Relaxed structures: Pnma Cs2S(001) on Fd-3m Si(100)

2 cells of Cs2S(001) on 6 of Si(100), with [010] along [001]; the film is strained by +1.4% and −3.8% in the plane and +1.1% along its normal. The learned potential PET-MAD placed the film on the substrate, for up to three pairs of terminations. DFT then relaxed up to 6 Å on each side of the interface, with the rest of the substrate held and the rest of the film rigid, and the same atoms of each slab alone.

The interface (32 Cs, 12 H, 16 S and 102 Si atoms), relaxed in r2SCAN+rVV10:
162
Lattice="3.8403 3.8403 0 -11.5209 11.5209 0 0 0 57.6" pbc="T T F"
H -1.918 5.5 6.602
H 1.923 5.5 6.602
H -5.758 9.34 6.602
H -1.918 9.34 6.602
H -9.598 13.18 6.602
H -5.758 13.18 6.602
H -1.926 3.691 7.752
H 1.915 3.691 7.752
H -5.766 7.531 7.752
H -1.926 7.531 7.752
H -9.606 11.371 7.752
H -5.766 11.371 7.752
Si -1.92 2.223 7.976
Si 1.92 2.223 7.976
Si -5.761 6.063 7.976
Si -1.92 6.063 7.976
Si -9.601 9.904 7.976
Si -5.761 9.904 7.976
Si -0.001 1.895 9.267
Si -3.842 5.736 9.267
Si -0.001 5.736 9.267
Si -7.682 9.576 9.267
Si -3.842 9.576 9.267
Si -7.682 13.416 9.267
Si 0 3.818 10.623
Si -3.84 7.658 10.623
Si 0 7.658 10.623
Si -7.68 11.498 10.623
Si -3.84 11.498 10.623
Si -7.68 15.339 10.623
Si -1.92 3.842 11.979
Si 1.92 3.842 11.979
Si -5.761 7.683 11.979
Si -1.92 7.683 11.979
Si -9.601 11.523 11.979
Si -5.761 11.523 11.979
Si -1.92 1.92 13.334
Si 1.92 1.92 13.334
Si -5.76 5.76 13.334
Si -1.92 5.76 13.334
Si -9.601 9.601 13.334
Si -5.76 9.601 13.334
Si 0 1.92 14.691
Si -3.84 5.76 14.691
Si 0 5.76 14.691
Si -7.681 9.601 14.691
Si -3.84 9.601 14.691
Si -7.681 13.441 14.691
Si 0 0 16.049
Si -3.84 3.84 16.049
Si 0 3.84 16.049
Si -7.681 7.681 16.049
Si -3.84 7.681 16.049
Si -7.681 11.521 16.049
Si -1.92 3.84 17.407
Si 1.92 3.84 17.407
Si -5.76 7.681 17.407
Si -1.92 7.681 17.407
Si -9.601 11.521 17.407
Si -5.76 11.521 17.407
Si -1.92 1.92 18.765
Si 1.92 1.92 18.765
Si -5.76 5.76 18.765
Si -1.92 5.76 18.765
Si -9.601 9.601 18.765
Si -5.76 9.601 18.765
Si 0 1.92 20.123
Si -3.84 5.76 20.123
Si 0 5.76 20.123
Si -7.681 9.601 20.123
Si -3.84 9.601 20.123
Si -7.681 13.441 20.123
Si 0 0 21.48
Si -3.84 3.84 21.48
Si 0 3.84 21.48
Si -7.681 7.681 21.48
Si -3.84 7.681 21.48
Si -7.681 11.521 21.48
Si -1.92 3.84 22.838
Si 1.92 3.84 22.838
Si -5.76 7.681 22.838
Si -1.92 7.681 22.838
Si -9.601 11.521 22.838
Si -5.76 11.521 22.838
Si -1.92 1.92 24.196
Si 1.92 1.92 24.196
Si -5.76 5.76 24.196
Si -1.92 5.76 24.196
Si -9.601 9.601 24.196
Si -5.76 9.601 24.196
Si 0.002 5.783 25.546
Si -3.837 9.562 25.484
Si -7.688 13.466 25.476
Si -0.002 1.926 25.614
Si -3.821 5.785 25.633
Si -7.687 9.577 25.587
Si -7.761 11.593 26.832
Si 0.035 3.908 26.95
Si -3.843 11.393 26.892
Si -7.726 15.283 26.915
Si 0.02 7.659 26.975
Si -3.762 7.784 26.977
Si -9.638 11.454 28.242
Si -5.83 11.556 28.161
Si -1.879 3.88 28.309
Si -5.732 7.614 28.28
Si 1.943 3.816 28.37
Si -1.852 7.771 28.441
Si -6.887 9.57 28.851
Si 1.2 1.778 29.539
Si -1.23 1.939 29.561
Si -9.145 9.542 29.565
Si -2.371 5.819 29.652
Si -4.789 5.898 29.698
Cs -4.348 9.933 31.016
Cs 0.349 4.315 31.579
S -9.814 12.837 31.608
S -5.139 6.463 31.822
Cs -3.024 3.902 32.489
Cs -7.68 10.198 32.613
Cs -7.453 14.116 33.287
Cs -2.622 7.829 33.842
S -5.38 11.569 34.463
S -0.458 5.43 34.607
Cs -0.185 2.141 35.17
Cs -6.059 7.8 35.265
Cs -3.315 5.079 36.628
Cs -9.076 10.84 36.628
S -2.901 8.493 37.343
S -8.661 14.254 37.343
Cs 0.467 5.142 37.717
Cs -5.293 10.902 37.717
Cs 0.301 1.463 39.264
Cs -5.46 7.224 39.264
S -2.089 3.869 39.641
S -7.85 9.629 39.641
Cs -1.679 7.285 40.354
Cs -7.44 13.046 40.354
Cs 1.201 4.407 41.893
Cs -4.56 10.167 41.893
S 0.791 0.987 42.6
S -4.97 6.748 42.6
Cs -2.578 4.346 42.978
Cs -8.338 10.107 42.978
Cs -2.415 8.023 44.529
Cs -8.175 13.783 44.529
S -0.021 5.618 44.905
S -5.781 11.379 44.905
Cs -0.432 2.201 45.614
Cs -6.193 7.962 45.614
Cs -3.328 5.088 47.12
Cs -9.088 10.849 47.12
S -2.865 8.459 48
S -8.625 14.219 48
Cs 0.51 5.093 48.169
Cs -5.251 10.853 48.169
Cs 0.323 1.443 50.012
S -2.071 3.83 49.983
Cs -5.438 7.203 50.012
S -7.832 9.59 49.983
Cs -1.33 6.926 50.954
Cs -7.09 12.686 50.954

The strained slab of Pnma Cs2S(001) alone (32 Cs and 16 S atoms), relaxed in r2SCAN+rVV10:
48
Lattice="3.8403 3.8403 0 -11.5209 11.5209 0 0 0 33.6" pbc="T T F"
Cs 1.541 4.061 7.027
Cs -4.226 9.828 7.028
S 0.813 0.948 7.944
S -4.955 6.716 7.944
Cs -2.56 4.324 7.979
Cs -8.311 10.077 7.98
Cs -2.369 7.971 9.748
Cs -8.127 13.729 9.75
S 0.025 5.579 9.934
S -5.733 11.339 9.938
Cs -0.435 2.199 10.818
Cs -6.195 7.96 10.824
Cs -3.316 5.077 12.307
Cs -9.076 10.837 12.307
S -2.901 8.491 13.022
S -8.662 14.251 13.022
Cs 0.466 5.139 13.396
Cs -5.294 10.9 13.396
Cs 0.3 1.461 14.943
Cs -5.46 7.222 14.943
S -2.09 3.867 15.319
S -7.85 9.627 15.319
Cs -1.68 7.283 16.033
Cs -7.44 13.043 16.033
Cs 1.2 4.404 17.572
Cs -4.56 10.165 17.572
S 0.79 0.985 18.279
S -4.97 6.745 18.279
Cs -2.578 4.344 18.656
Cs -8.338 10.104 18.656
Cs -2.415 8.02 20.207
Cs -8.176 13.781 20.207
S -0.021 5.616 20.584
S -5.781 11.377 20.584
Cs -0.433 2.199 21.293
Cs -6.193 7.959 21.293
Cs -3.328 5.086 22.799
Cs -9.088 10.847 22.799
S -2.865 8.457 23.679
S -8.626 14.217 23.679
Cs 0.509 5.091 23.847
Cs -5.251 10.851 23.847
Cs 0.322 1.441 25.691
S -2.072 3.827 25.662
Cs -5.438 7.201 25.691
S -7.832 9.588 25.662
Cs -1.33 6.923 26.633
Cs -7.09 12.684 26.633
